Relaxed structures from a DFT study of SiH2Cl2 adsorbed on bare Si0.5Ge0.5(100), with buckled dimers (p(2×2))

They can include metastable forms and reference structures, such as a clean host or a free molecule. Learned potentials proposed many of the starting structures, and made any amorphous part.

A slab (Cl2Ge28H18Si29), relaxed in r2SCAN+rVV10 with the first 32 atoms held:
77
Lattice="11.0667 0 0 0 11.0667 0 0 0 31" pbc="T T F"
H 3.598 0.842 5.015
H 9.121 0.841 5.006
H 4.704 1.916 5.021
H 10.257 1.954 5.036
H 0.807 3.582 5.037
H 6.372 3.599 5.017
H 1.93 4.685 5.029
H 7.483 4.721 5.046
H 9.133 6.326 5.044
H 3.584 6.371 5
H 4.724 7.489 5.036
H 10.237 7.505 5.044
H 0.831 9.102 5.049
H 6.342 9.119 5.042
H 1.928 10.234 5.017
H 7.467 10.225 5.018
Ge 2.767 0 5.959
Ge 8.3 0 5.959
Si 0 2.767 5.959
Ge 5.533 2.767 5.959
Ge 2.767 5.533 5.959
Si 8.3 5.533 5.959
Si 0 8.3 5.959
Si 5.533 8.3 5.959
Si 1.383 1.383 7.343
Ge 6.917 1.383 7.343
Si 4.15 4.15 7.343
Ge 9.683 4.15 7.343
Si 1.383 6.917 7.343
Si 6.917 6.917 7.343
Ge 4.15 9.683 7.343
Ge 9.683 9.683 7.343
Si 2.714 2.82 8.669
Si 0.038 5.527 8.706
Ge 5.543 5.525 8.718
Ge 2.769 8.259 8.74
Si 8.24 8.324 8.69
Si 5.546 11.053 8.717
Ge 0.007 0.032 8.764
Ge 8.345 2.723 8.788
Ge 4.108 1.402 9.974
Ge 9.642 6.922 9.985
Si 1.351 4.135 10.13
Si 6.954 4.158 10.052
Si 1.421 9.687 10.051
Si 9.721 1.371 10.237
Ge 4.186 6.908 10.225
Ge 6.891 9.679 10.19
Si 2.805 11.03 11.348
Ge 5.577 2.753 11.365
Si 8.282 5.543 11.37
Ge 0.002 8.321 11.393
Si 0.025 2.767 11.568
Ge 2.717 5.499 11.602
Si 5.532 8.3 11.662
Ge 8.341 11.056 11.67
Si 1.44 1.274 12.786
Ge 9.589 4.167 12.889
Si 7.04 6.901 12.883
Si 4.036 9.717 12.87
Ge 6.912 1.512 12.987
Ge 4.162 4.053 12.954
Ge 1.419 7.047 13.011
Si 9.651 9.508 12.995
Si 0.667 10.296 13.638
Si 6.277 4.841 13.674
Si 10.371 6.26 13.682
Si 5.055 0.417 14.044
Ge 3.274 2.091 14.13
Ge 7.903 3.236 14.546
Ge 8.677 7.827 14.508
Ge 2.406 8.807 14.501
Cl 5.497 10.95 16.013
Cl 1.02 4.085 16.075
Si 2.563 2.716 16.299
H 2.024 1.57 17.067
H 3.646 3.385 17.056
